Relaxed crystal structures

PtGe64 (R-3m), relaxed in r2SCAN:
{"group": "R-3m", "cell": {"a": 16.12, "c": 19.744}, "sites": [["Pt", "3a", 0, 0, 0], ["Ge", "6c", 0, 0, 0.1844], ["Ge", "6c", 0, 0, 0.31], ["Ge", "18h", 0.0828, 0.9172, 0.3533], ["Ge", "18h", 0.0829, 0.9171, 0.4783], ["Ge", "18h", 0.0845, 0.9155, 0.8537], ["Ge", "18h", 0.0882, 0.9118, 0.9778], ["Ge", "18h", 0.1647, 0.8353, 0.6421], ["Ge", "18h", 0.1667, 0.8333, 0.5178], ["Ge", "36i", 0.0001, 0.25, 0.3133], ["Ge", "36i", 0.0007, 0.2508, 0.8113]]}

InGe63 (P-43m), no spin, relaxed in r2SCAN:
{"group": "P-43m", "cell": {"a": 11.379}, "sites": [["In", "1a", 0, 0, 0], ["Ge", "1b", 0.5, 0.5, 0.5], ["Ge", "3c", 0, 0.5, 0.5], ["Ge", "3d", 0.5, 0, 0], ["Ge", "12i", 0.2515, 0.2515, 0.0016], ["Ge", "12i", 0.2498, 0.2498, 0.5001], ["Ge", "4e", 0.1302, 0.1302, 0.1302], ["Ge", "4e", 0.6252, 0.6252, 0.6252], ["Ge", "12i", 0.1248, 0.1248, 0.6256], ["Ge", "12i", 0.3762, 0.3762, 0.1248]]}

Ge (Fd-3m), no spin, relaxed in r2SCAN:
{"group": "Fd-3m", "origin": 2, "cell": {"a": 5.675}, "sites": [["Ge", "8a", 0.125, 0.125, 0.125]]}

PtGe64 (R-3m), relaxed in PBEsol:
{"group": "R-3m", "cell": {"a": 16.119, "c": 19.745}, "sites": [["Pt", "3a", 0, 0, 0], ["Ge", "6c", 0, 0, 0.1834], ["Ge", "6c", 0, 0, 0.3091], ["Ge", "18h", 0.0827, 0.9173, 0.3531], ["Ge", "18h", 0.0828, 0.9172, 0.478], ["Ge", "18h", 0.0845, 0.9155, 0.854], ["Ge", "18h", 0.0883, 0.9117, 0.9781], ["Ge", "18h", 0.1645, 0.8355, 0.6414], ["Ge", "18h", 0.1666, 0.8334, 0.5171], ["Ge", "36i", 0, 0.2499, 0.3134], ["Ge", "36i", 0.0009, 0.2509, 0.8111]]}
